Relaxed structures from a DFT study of interstitial H in amorphous In-Ga-Zn oxide (In:Ga:Zn = 2:2:1)

They can include metastable forms and reference structures, such as a clean host or a free molecule. Learned potentials proposed many of the starting structures, and made any amorphous part.

A periodic cell (Ga28HIn28O98Zn14, charge +1), relaxed in HSE06:
169
Lattice="13.0333 0 0 0 13.0333 0 0 0 13.0333" pbc="T T T"
Zn 0.77 2.272 0.026
O 0.594 0.315 0.117
O 11.314 2.54 0.145
O 1.732 6.362 0.194
O 8.088 11.313 0.247
O 5.373 9.687 0.344
O 10.596 5.541 0.363
In 11.752 12.363 0.422
Ga 4.464 0.195 0.459
O 2.233 3.476 0.675
Zn 3.349 10.265 0.652
In 6.873 2.612 0.776
O 6.251 0.649 0.977
Zn 12.806 9.376 1.16
Ga 6.703 10.644 1.212
In 8.77 5.781 1.278
O 3.32 1.159 1.613
Ga 2.971 6.433 1.561
O 11.914 7.675 1.623
In 5.527 8.049 1.69
O 3.457 8.174 1.74
O 12.886 11.158 1.782
O 4.122 5.046 1.865
O 10.748 0.421 1.959
Ga 11.422 2.175 1.954
Ga 3.439 3.098 1.989
O 7.468 4.226 2.026
In 1.466 0.223 2.078
O 5.406 11.61 2.1
O 0.209 2.081 2.233
O 7.377 9.224 2.222
O 2.633 11.256 2.297
O 5.279 2.848 2.58
O 10.3 3.345 2.821
Ga 5.736 4.841 2.797
O 12.678 5.081 2.863
O 0.933 8.876 2.899
In 6.532 0.108 3.024
O 9.657 6.293 3.018
O 6.283 6.651 2.976
Ga 0.176 6.945 2.972
O 8.205 1.3 3.174
O 1.99 6.398 3.158
O 8.19 11.749 3.208
Zn 10.674 7.927 3.307
Ga 1.064 10.723 3.27
Ga 9.534 13.019 3.274
Zn 8.46 3.152 3.445
Ga 10.947 4.99 3.375
Ga 8.362 9.971 3.622
O 2.689 3.271 3.724
Zn 2.747 8.431 3.677
O 10.159 9.688 3.716
Zn 0.502 3.427 3.829
O 4.749 9.097 3.83
In 4.141 11.108 3.809
O 0.775 12.496 3.912
Zn 4.502 2.671 4.469
O 12.182 7.379 4.47
O 5.151 4.656 4.597
O 5.287 12.681 4.585
In 2.799 5.184 4.702
In 6.168 7.95 4.789
O 2.304 10.35 4.807
O 10.551 12.662 4.777
Zn 12.474 0.358 4.909
O 12.48 2.273 5.018
Zn 11.03 10.669 5.118
O 7.971 3.782 5.186
O 10.806 4.931 5.218
O 7.6 9.394 5.197
O 3.078 7.265 5.444
O 0.778 4.839 5.496
H 3.953 7.639 5.682
Ga 6.543 4.741 5.84
O 6.903 6.521 6.006
In 12.273 6.176 6.104
O 5.067 2.111 6.153
Ga 9.478 4.169 6.154
O 12.656 10.222 6.214
In 5.814 0.229 6.537
Ga 1.458 10.575 6.452
O 3.109 4.481 6.618
O 7.839 0.679 6.731
Ga 12.037 2.38 6.78
O 5.083 8.319 6.803
O 9.867 10.87 6.83
In 9.82 12.977 6.876
O 11.859 0.514 7.014
O 4.293 11.961 7.122
O 10.292 2.885 7.232
In 8.334 9.377 7.155
Ga 1.377 4.529 7.303
O 10.108 8.239 7.269
O 1.417 12.136 7.414
O 8.801 5.143 7.535
In 2.691 7.576 7.549
O 5.934 4.625 7.6
O 0.965 6.433 7.646
In 4.12 3.084 7.717
O 2.527 9.584 7.658
In 4.766 10.081 7.834
O 0.138 3.249 7.913
In 11.436 9.773 7.877
O 11.421 5.922 7.999
In 6.071 6.807 7.993
Ga 2.946 12.856 8.09
O 2.743 1.618 8.199
Ga 9.597 6.706 8.179
O 6.877 10.442 8.224
Zn 12.883 12.689 8.494
Ga 7.749 1.184 8.572
O 7.872 7.685 8.578
O 5.99 0.661 8.746
O 4.077 6.679 8.811
O 9.342 0.393 8.912
In 9.738 3.933 9.059
O 2.181 4.283 9.061
O 7.882 2.92 9.222
Ga 6.5 4.09 9.315
O 11.71 11.319 9.289
O 12.323 8.669 9.373
In 12.744 6.679 9.46
In 1.255 2.471 9.627
O 4.928 3.244 9.61
O 4.595 9.636 9.847
O 3.508 12.351 9.821
Ga 3.017 5.669 9.896
O 9.635 5.939 9.923
O 0.431 0.661 9.994
Ga 7.295 10.451 10.03
Zn 10.184 12.231 10.138
O 6.495 5.67 10.293
O 9.116 10.575 10.296
Ga 5.208 12.964 10.271
O 1.703 6.932 10.351
Zn 2.922 10.331 10.415
O 10.496 3.088 10.74
In 8.306 7.11 10.933
In 12.495 10.06 10.891
O 1.244 10.991 10.857
O 6.587 11.925 10.918
O 7.157 8.892 11.13
O 2.373 1.905 11.38
O 12.181 6.225 11.4
In 1.856 12.889 11.406
In 4.175 2.848 11.465
O 3.439 4.888 11.487
In 5.088 8.643 11.582
O 0.476 3.749 11.671
O 5.059 0.989 11.793
O 10.523 0.054 11.857
Ga 10.044 1.789 12.004
In 11.533 4.353 12.011
Ga 1.645 7.785 11.999
Ga 5.974 5.51 12.134
O 2.986 9.028 12.065
O 9.809 8.023 12.287
In 9.306 9.998 12.277
Ga 1.851 4.706 12.428
O 0.021 8.553 12.386
Zn 7.486 12.972 12.39
O 8.285 1.725 12.53
O 11.291 10.551 12.544
O 5.713 3.763 12.573
O 7.663 6.079 12.673
O 3.395 11.99 12.695
O 5.08 6.954 12.781
Ga 11.42 7.196 12.836

A periodic cell (Ga28HIn28O98Zn14, charge -1), relaxed in r2SCAN:
169
Lattice="13.0333 0 0 0 13.0333 0 0 0 13.0333" pbc="T T T"
O 0.541 0.393 0.101
Zn 0.591 2.358 0.077
O 11.358 2.541 0.167
O 1.707 6.396 0.192
O 8.123 11.283 0.34
O 10.479 5.589 0.413
In 11.723 12.372 0.418
In 6.808 2.618 0.463
O 5.421 9.626 0.455
Ga 4.564 0.03 0.58
O 2.023 3.595 0.798
Zn 3.368 10.173 0.794
O 6.372 0.658 1.026
Zn 12.829 9.453 1.195
In 8.547 5.815 1.35
Ga 6.727 10.636 1.333
O 4.998 3.395 1.441
O 3.253 1.034 1.555
Ga 2.815 6.603 1.625
O 11.822 7.77 1.633
O 3.376 8.339 1.751
O 12.959 11.288 1.784
Ga 3.291 2.879 1.894
O 7.542 3.956 1.919
In 5.5 7.99 1.851
O 10.683 0.379 1.966
Ga 11.388 2.122 1.998
O 5.34 11.704 2.046
In 1.371 0.134 2.074
O 0.181 2.034 2.293
O 6.671 6.381 2.335
O 7.362 9.185 2.306
O 2.628 11.272 2.382
Ga 5.736 4.772 2.543
O 4.064 5.67 2.544
O 12.605 5.082 2.792
O 10.301 3.271 2.883
Ga 0.009 6.973 2.943
O 0.836 8.97 2.933
O 9.612 6.241 3.065
In 6.511 0.164 3.167
O 1.776 6.548 3.169
O 8.139 11.662 3.204
Ga 9.529 12.894 3.331
H 5.265 1.556 3.381
Zn 8.431 3.05 3.411
Ga 10.895 4.946 3.36
Zn 10.506 7.895 3.394
Ga 1.07 10.732 3.387
O 8.28 1.188 3.51
O 2.782 3.188 3.661
O 4.834 9.104 3.709
Zn 0.472 3.473 3.835
Zn 2.677 8.391 3.785
Ga 8.213 9.904 3.79
In 4.149 11.087 3.849
O 10.035 9.64 3.866
O 0.81 12.481 4.026
O 5.403 4.29 4.362
Zn 4.489 2.483 4.493
In 2.988 5.226 4.466
O 12.095 7.431 4.474
O 5.594 12.189 4.788
O 10.609 12.567 4.804
O 2.338 10.264 4.879
Zn 12.487 0.34 4.97
O 12.492 2.263 5.015
O 8.069 3.789 5.158
O 10.917 4.899 5.224
O 3.502 7.184 5.226
In 5.691 8.037 5.197
Zn 11.033 10.592 5.186
O 7.429 9.322 5.345
O 0.875 4.838 5.357
Ga 6.559 4.64 5.774
O 6.683 6.454 5.985
Ga 9.542 4.184 6.132
In 12.392 6.193 6.06
O 4.952 1.889 6.21
O 12.68 10.188 6.254
O 3.218 4.491 6.458
In 5.857 0.08 6.641
Ga 1.491 10.501 6.552
O 7.862 0.676 6.794
Ga 12.063 2.418 6.776
O 9.865 10.889 6.904
In 9.848 13.003 6.882
O 11.899 0.539 7.03
O 10.307 2.882 7.242
Ga 1.482 4.563 7.168
In 2.994 7.462 7.238
O 10.129 8.27 7.23
O 5.169 8.362 7.189
In 8.3 9.412 7.243
O 4.215 11.965 7.238
O 8.853 5.194 7.494
O 1.105 6.462 7.527
O 1.403 12.06 7.53
O 6.001 4.441 7.568
O 2.576 9.45 7.648
In 4.099 3.065 7.668
O 0.161 3.359 7.848
In 11.446 9.77 7.927
O 11.521 5.977 7.961
In 6.177 6.648 8.099
Ga 9.704 6.722 8.147
In 4.67 10.138 8.076
O 2.624 1.655 8.172
Ga 2.9 12.905 8.164
O 6.849 10.547 8.281
Zn 12.875 12.715 8.538
Ga 7.795 1.165 8.629
O 7.971 7.69 8.62
O 6.048 0.625 8.831
O 4.121 6.623 8.823
O 9.436 0.456 8.944
O 2.25 4.299 8.957
In 9.729 3.935 9.052
O 7.909 2.898 9.278
O 11.734 11.326 9.337
Ga 6.45 3.967 9.396
In 12.817 6.684 9.45
O 12.327 8.67 9.436
In 1.213 2.574 9.621
O 4.856 3.142 9.575
Ga 3.025 5.665 9.882
O 9.755 5.924 9.896
O 3.507 12.511 9.922
O 0.369 0.759 10.004
O 6.53 5.714 10.093
O 4.783 9.929 10.121
Ga 7.197 10.496 10.102
Zn 10.169 12.207 10.133
O 9.062 10.61 10.292
Ga 5.244 0.002 10.382
O 1.688 6.865 10.394
O 10.562 3.102 10.723
In 8.409 7.162 10.848
In 12.555 10.091 10.941
Zn 3.131 10.623 10.901
O 1.285 11.085 10.933
O 6.61 11.987 11.051
O 7.202 8.906 11.184
O 2.329 2.012 11.415
In 1.804 13.021 11.435
In 4.178 2.868 11.497
O 3.389 4.854 11.497
O 12.192 6.299 11.46
O 0.411 3.809 11.624
In 5.144 8.606 11.681
O 10.575 0.045 11.825
O 5.032 1.016 11.933
O 6.067 3.752 11.918
Ga 10.114 1.787 11.952
In 11.454 4.439 12.04
Ga 6.067 5.567 11.981
Ga 1.653 7.809 11.986
O 3.036 8.989 12.089
O 9.854 8.064 12.196
In 9.281 10.006 12.274
O 8.354 1.677 12.422
Ga 1.793 4.732 12.425
O 0.088 8.634 12.44
O 7.752 6.061 12.508
Zn 7.593 12.936 12.501
O 11.286 10.532 12.597
O 5.031 6.841 12.743
O 3.444 11.868 12.701
Ga 11.363 7.215 12.889

A periodic cell (Ga28HIn28O98Zn14, charge -1), relaxed in HSE06:
169
Lattice="13.0333 0 0 0 13.0333 0 0 0 13.0333" pbc="T T T"
O 0.546 0.413 0.092
Zn 0.562 2.38 0.13
O 11.317 2.559 0.19
O 1.74 6.386 0.185
O 8.121 11.264 0.343
O 10.47 5.599 0.393
In 11.738 12.385 0.412
In 6.792 2.614 0.47
O 5.438 9.607 0.469
Ga 4.551 0.047 0.569
O 2.047 3.584 0.803
Zn 3.389 10.174 0.805
O 6.343 0.656 1.022
Zn 12.858 9.445 1.199
In 8.542 5.791 1.329
Ga 6.737 10.625 1.35
O 5.009 3.375 1.481
O 3.244 1.029 1.561
Ga 2.825 6.596 1.632
O 11.839 7.761 1.623
O 12.989 11.298 1.747
O 3.403 8.321 1.77
Ga 3.298 2.872 1.908
O 7.553 3.946 1.907
In 5.509 7.995 1.87
O 10.688 0.363 1.973
Ga 11.367 2.114 2.007
In 1.37 0.127 2.056
O 5.357 11.69 2.059
O 0.162 2.027 2.282
O 6.658 6.367 2.281
O 7.356 9.18 2.333
O 2.65 11.274 2.389
Ga 5.731 4.768 2.543
O 4.053 5.651 2.563
O 12.589 5.068 2.797
O 10.302 3.258 2.917
Ga -0.001 6.945 2.937
O 0.841 8.988 2.938
O 9.611 6.234 3.034
In 6.498 0.154 3.165
O 1.766 6.548 3.158
O 8.135 11.652 3.212
Ga 9.518 12.887 3.329
H 5.243 1.531 3.367
Zn 8.422 3.042 3.419
Ga 10.881 4.941 3.369
Zn 10.512 7.884 3.384
Ga 1.092 10.744 3.381
O 8.262 1.175 3.479
O 2.785 3.194 3.667
O 4.84 9.101 3.729
Zn 0.467 3.468 3.84
Zn 2.667 8.388 3.788
Ga 8.208 9.901 3.81
In 4.16 11.08 3.85
O 10.021 9.618 3.884
O 0.794 12.487 3.996
O 5.437 4.28 4.356
Zn 4.5 2.49 4.498
In 2.971 5.23 4.467
O 12.1 7.415 4.466
O 5.579 12.198 4.79
O 10.594 12.561 4.803
O 2.341 10.282 4.879
Zn 12.472 0.344 4.954
O 12.488 2.263 5.023
O 8.089 3.801 5.167
O 10.911 4.922 5.229
O 3.485 7.18 5.235
In 5.683 8.061 5.225
Zn 11.018 10.584 5.197
O 0.872 4.85 5.357
O 7.425 9.332 5.368
Ga 6.579 4.661 5.759
O 6.67 6.472 5.981
Ga 9.555 4.193 6.146
In 12.398 6.193 6.058
O 4.965 1.881 6.213
O 12.678 10.187 6.271
O 3.207 4.459 6.436
In 5.857 0.079 6.639
Ga 1.492 10.499 6.551
O 7.864 0.651 6.789
Ga 12.062 2.412 6.782
O 9.863 10.883 6.913
In 9.843 12.98 6.884
O 11.88 0.539 7.024
Ga 1.485 4.566 7.161
In 2.984 7.469 7.237
O 5.159 8.367 7.202
O 10.33 2.918 7.268
O 10.117 8.296 7.273
In 8.294 9.411 7.258
O 4.242 11.954 7.264
O 6.002 4.456 7.539
O 8.863 5.201 7.5
O 1.113 6.459 7.523
O 1.418 12.059 7.522
In 4.102 3.06 7.645
O 2.58 9.448 7.634
O 0.181 3.345 7.832
In 11.45 9.777 7.937
O 11.534 6.024 7.956
O 2.647 1.643 8.149
In 6.168 6.655 8.097
In 4.671 10.131 8.102
Ga 9.7 6.731 8.15
Ga 2.913 12.893 8.163
O 6.852 10.522 8.309
Zn 12.879 12.709 8.52
Ga 7.8 1.157 8.616
O 7.955 7.684 8.614
O 6.066 0.604 8.834
O 4.108 6.605 8.795
O 9.432 0.441 8.929
O 2.248 4.297 8.946
In 9.716 3.949 9.068
O 7.91 2.897 9.245
Ga 6.457 3.97 9.338
O 11.739 11.327 9.339
O 12.351 8.694 9.436
O 4.876 3.133 9.538
In 12.815 6.712 9.451
In 1.246 2.557 9.578
Ga 3.01 5.668 9.869
O 9.743 5.941 9.889
O 3.506 12.519 9.923
O 0.382 0.769 9.973
O 6.528 5.691 10.069
O 4.746 9.91 10.131
Ga 7.212 10.497 10.12
Zn 10.188 12.226 10.146
O 9.063 10.635 10.326
O 1.684 6.872 10.392
Ga 5.243 13.03 10.379
O 10.519 3.132 10.753
In 8.415 7.176 10.854
In 12.575 10.1 10.941
Zn 3.126 10.641 10.94
O 1.28 11.114 10.957
O 6.59 11.974 11.06
O 7.193 8.899 11.169
In 1.79 0.018 11.421
O 2.344 2.025 11.363
In 4.187 2.869 11.446
O 12.174 6.304 11.443
O 3.375 4.837 11.468
O 0.397 3.808 11.684
In 5.144 8.616 11.691
O 10.588 0.076 11.837
O 5.019 1.022 11.919
O 6.037 3.752 11.95
Ga 10.089 1.805 11.977
In 11.458 4.445 12.048
Ga 6.078 5.563 11.953
Ga 1.662 7.803 11.991
O 3.034 8.993 12.116
O 9.852 8.083 12.2
In 9.31 10.025 12.284
O 8.333 1.668 12.437
Ga 1.809 4.713 12.432
O 0.099 8.636 12.433
O 7.759 6.055 12.486
Zn 7.567 12.924 12.515
O 11.3 10.56 12.574
O 5.035 6.837 12.691
O 3.449 11.875 12.708
Ga 11.357 7.216 12.879

A periodic cell (Ga28HIn28O98Zn14, charge -1), relaxed in r2SCAN:
169
Lattice="13.0333 0 0 0 13.0333 0 0 0 13.0333" pbc="T T T"
Zn 0.68 2.305 0.203
O 11.306 2.519 0.19
O 0.642 0.284 0.256
O 1.811 6.369 0.276
O 8.09 11.303 0.278
Ga 4.618 0.102 0.391
O 10.53 5.554 0.379
In 7.01 2.593 0.451
O 5.456 9.771 0.521
In 11.797 12.328 0.552
O 6.455 0.64 0.812
O 2.216 3.467 0.767
Zn 3.499 10.364 0.82
Zn 12.698 9.376 1.113
In 8.64 5.817 1.335
O 3.46 1.179 1.428
Ga 6.767 10.843 1.51
Ga 3.099 6.273 1.624
O 11.934 7.656 1.626
In 5.798 7.94 1.619
O 4.256 4.855 1.764
O 7.683 3.959 1.861
O 10.684 0.37 2.026
Ga 11.391 2.121 2.008
Ga 3.556 3.042 2.006
O 3.804 7.891 1.98
O 5.248 11.902 2.004
O 12.69 11.013 2.053
In 1.665 0.335 2.193
O 0.194 2.046 2.274
O 7.37 9.201 2.282
O 2.519 11.303 2.284
O 5.454 2.678 2.419
O 6.748 6.294 2.361
Ga 5.91 4.622 2.657
O 12.69 5.066 2.807
O 1.17 8.718 2.781
O 10.365 3.289 2.943
Ga 0.301 6.9 2.925
In 6.189 0.656 2.965
O 9.706 6.285 3.034
O 8.057 11.583 3.039
O 2.044 6.164 3.139
Ga 1.041 10.543 3.232
Ga 9.341 12.88 3.234
O 8.149 1.234 3.318
Zn 10.716 7.905 3.325
Zn 8.508 3.075 3.437
Ga 10.973 4.988 3.368
O 2.678 3.161 3.718
Zn 2.927 8.377 3.716
Zn 0.551 3.514 3.827
Ga 8.245 9.878 3.773
O 10.049 9.581 3.886
In 3.999 11.465 3.947
O 4.638 9.484 3.957
O 0.592 12.533 4.021
O 5.257 4.771 4.411
O 12.31 7.447 4.406
Zn 3.372 1.457 4.585
O 5.682 12.553 4.611
In 3.065 5.112 4.705
H 1.314 12.658 4.664
Zn 12.127 0.44 4.846
O 2.087 10.471 4.821
O 10.382 12.573 4.768
O 12.458 2.307 4.973
O 8.023 3.961 5.081
O 10.899 5 5.233
In 5.606 8.2 5.211
Zn 10.964 10.611 5.198
O 3.533 7.193 5.253
O 7.389 9.416 5.322
O 0.859 4.843 5.465
Ga 6.543 4.88 5.714
O 4.689 1.874 5.941
Ga 9.505 4.275 6.112
In 12.399 6.275 6.069
O 6.715 6.671 6.07
O 12.572 10.218 6.297
In 5.858 0.243 6.526
Ga 1.375 10.547 6.533
Ga 12.006 2.434 6.736
O 3.142 4.573 6.734
O 7.848 0.825 6.797
O 9.795 10.882 6.919
In 9.751 12.986 6.911
O 11.783 0.549 6.982
O 4.234 12.05 7.1
O 10.257 2.932 7.191
O 10.098 8.247 7.196
O 5.113 8.463 7.238
In 8.259 9.365 7.205
Ga 1.37 4.619 7.298
In 2.975 7.553 7.256
O 1.37 12.191 7.399
O 6.004 4.455 7.458
O 8.834 5.228 7.519
O 1.076 6.6 7.528
In 4.193 3.032 7.564
O 2.53 9.557 7.593
O 0.126 3.27 7.844
O 11.548 5.986 7.985
In 11.368 9.762 7.96
In 4.636 10.267 8.074
Ga 2.891 12.968 8.069
O 2.663 1.736 8.197
Ga 9.74 6.724 8.181
In 6.135 6.774 8.15
O 6.859 10.538 8.291
Zn 12.842 12.75 8.473
O 5.961 0.776 8.731
Ga 7.756 1.217 8.653
O 7.974 7.72 8.684
O 4.096 6.593 8.785
O 9.344 0.404 8.988
In 9.754 3.945 9.049
Ga 6.457 4.048 9.241
O 1.774 4.566 9.196
O 7.895 2.949 9.3
O 11.757 11.338 9.316
O 4.811 3.344 9.533
In 12.923 6.694 9.466
O 12.187 8.627 9.477
In 1.168 2.583 9.641
O 3.492 12.438 9.782
Ga 2.977 5.749 9.92
O 9.753 5.917 9.921
O 0.352 0.738 9.98
O 6.527 5.694 10.117
O 4.601 9.842 10.079
Ga 7.34 10.503 10.065
Zn 10.235 12.231 10.171
Ga 5.201 13.022 10.247
O 9.17 10.602 10.349
O 1.792 7.112 10.427
O 10.651 3.048 10.663
In 8.425 7.173 10.876
In 12.51 10.055 10.941
Zn 3.032 10.564 10.891
O 6.614 12.003 10.881
O 1.227 11.064 10.988
O 7.235 8.959 11.197
O 2.339 1.965 11.337
In 4.146 2.888 11.436
O 12.267 6.22 11.435
In 1.773 13.004 11.429
O 3.371 4.889 11.492
In 5.17 8.776 11.718
O 5.064 1.047 11.751
O 0.433 3.716 11.8
O 10.708 0.005 11.873
Ga 10.197 1.736 11.911
In 11.494 4.379 12.032
Ga 6.071 5.565 11.996
Ga 1.732 7.828 12.126
O 8.401 1.659 12.237
O 9.889 8.041 12.244
O 5.822 3.798 12.332
O 3.054 9.076 12.338
Zn 7.617 12.907 12.334
O 0.076 8.568 12.414
In 9.3 9.987 12.352
Ga 1.824 4.693 12.506
O 7.778 6.024 12.505
O 3.47 11.945 12.574
O 5.152 6.964 12.683
O 11.327 10.506 12.675
Ga 11.438 7.157 12.856

A periodic cell (Ga28HIn28O98Zn14, charge -1), relaxed in HSE06:
169
Lattice="13.0333 0 0 0 13.0333 0 0 0 13.0333" pbc="T T T"
O 0.624 0.278 0.176
Zn 0.794 2.311 0.183
O 11.199 2.549 0.188
O 1.886 6.397 0.329
O 8.083 11.273 0.279
Ga 4.596 0.089 0.429
In 6.99 2.59 0.433
O 10.499 5.562 0.355
O 5.473 9.742 0.524
In 11.779 12.339 0.511
O 2.511 3.344 0.582
O 6.433 0.651 0.81
Zn 3.54 10.359 0.858
Zn 12.715 9.357 1.101
In 8.639 5.769 1.324
Ga 6.769 10.823 1.523
O 3.448 1.091 1.559
O 11.911 7.656 1.6
In 5.847 7.902 1.584
Ga 3.144 6.333 1.71
O 7.688 3.922 1.851
O 4.242 4.871 1.859
O 10.742 0.362 2.031
Ga 11.418 2.129 1.972
O 12.721 11.03 2.005
O 5.271 11.892 2.005
In 1.61 0.241 2.083
Ga 3.597 3 2.052
O 3.901 7.905 2.128
O 0.237 2.056 2.178
O 6.773 6.259 2.329
O 7.322 9.199 2.34
O 2.518 11.287 2.29
O 5.468 2.662 2.421
Ga 5.921 4.61 2.67
O 1.175 8.685 2.701
O 12.7 5.064 2.795
Ga 0.312 6.894 2.92
In 6.24 0.635 2.959
O 10.402 3.272 2.952
O 9.715 6.253 3.012
O 8.113 11.564 3.022
O 2.041 6.139 3.166
Ga 1.038 10.506 3.188
Ga 9.384 12.869 3.226
O 8.194 1.221 3.28
Zn 10.713 7.88 3.315
Zn 8.536 3.063 3.434
Ga 10.988 4.976 3.362
O 2.691 3.113 3.735
Zn 0.571 3.52 3.84
Zn 2.92 8.476 3.8
Ga 8.24 9.878 3.799
O 10.033 9.542 3.911
In 3.975 11.606 4.024
O 0.656 12.611 3.958
O 4.555 9.621 4.141
O 5.279 4.742 4.425
O 12.321 7.437 4.397
Zn 3.43 1.419 4.647
O 5.798 12.571 4.622
H 1.404 12.714 4.572
In 3.101 5.107 4.696
Zn 12.161 0.422 4.839
O 1.945 10.365 4.804
O 10.408 12.56 4.764
O 12.465 2.301 4.943
O 8.036 3.972 5.077
O 10.916 5.002 5.225
In 5.578 8.257 5.243
Zn 10.918 10.59 5.228
O 3.531 7.193 5.268
O 7.385 9.418 5.345
O 0.868 4.859 5.46
Ga 6.555 4.886 5.729
O 4.766 1.889 5.977
Ga 9.517 4.29 6.103
In 12.412 6.269 6.059
O 6.66 6.682 6.063
O 12.515 10.219 6.348
In 5.894 0.24 6.534
Ga 1.323 10.507 6.528
Ga 12 2.445 6.7
O 3.148 4.533 6.701
O 7.872 0.836 6.809
O 9.754 10.901 6.938
In 9.754 12.989 6.909
O 11.774 0.563 6.951
O 4.277 12.032 7.109
O 10.278 2.971 7.196
O 10.039 8.292 7.242
In 8.212 9.382 7.236
Ga 1.388 4.628 7.279
In 2.964 7.557 7.251
O 5.101 8.465 7.269
O 1.377 12.156 7.376
O 6.005 4.476 7.485
O 8.836 5.239 7.496
O 1.083 6.582 7.546
In 4.212 3.035 7.571
O 2.515 9.546 7.574
O 0.142 3.271 7.787
O 11.537 6.056 7.961
In 11.314 9.776 7.992
Ga 2.905 12.923 8.034
O 2.68 1.693 8.088
In 6.103 6.76 8.145
In 4.62 10.256 8.097
Ga 9.704 6.74 8.169
O 6.832 10.541 8.319
Zn 12.829 12.712 8.418
O 5.994 0.758 8.75
Ga 7.773 1.234 8.657
O 7.921 7.708 8.683
O 4.062 6.58 8.764
O 9.363 0.43 8.979
In 9.731 3.966 9.049
O 1.811 4.502 9.166
O 7.886 2.969 9.29
Ga 6.421 4.034 9.272
O 11.74 11.34 9.327
In 1.227 2.506 9.478
In 12.883 6.726 9.466
O 12.192 8.657 9.475
O 4.8 3.279 9.557
O 3.486 12.469 9.774
O 0.342 0.728 9.901
Ga 2.941 5.74 9.896
O 9.71 5.936 9.893
O 6.481 5.683 10.129
O 4.579 9.836 10.095
Ga 7.297 10.523 10.092
Zn 10.228 12.25 10.171
Ga 5.185 0.036 10.267
O 1.749 7.072 10.448
O 9.125 10.643 10.361
O 10.626 3.09 10.669
In 8.398 7.177 10.872
In 12.536 10.061 10.934
O 6.56 12.008 10.915
Zn 3.057 10.592 10.97
O 1.238 11.07 10.96
O 2.28 1.973 11.24
O 7.21 8.956 11.184
O 12.199 6.23 11.405
In 1.747 13.014 11.35
In 4.075 2.911 11.494
O 3.387 4.931 11.468
In 5.165 8.772 11.723
O 4.978 1.064 11.787
O 10.675 0.037 11.874
Ga 10.145 1.765 11.897
O 0.446 3.813 12.017
Ga 6.054 5.562 12.001
In 11.503 4.376 12.06
Ga 1.739 7.821 12.135
O 8.351 1.655 12.204
O 9.864 8.062 12.22
In 9.31 10.004 12.33
O 5.791 3.803 12.354
O 0.091 8.573 12.395
O 3.063 9.059 12.365
Zn 7.596 12.89 12.356
O 7.758 6.04 12.504
Ga 1.906 4.734 12.57
O 11.33 10.526 12.636
O 3.447 11.943 12.597
O 5.155 6.971 12.699
Ga 11.395 7.158 12.84
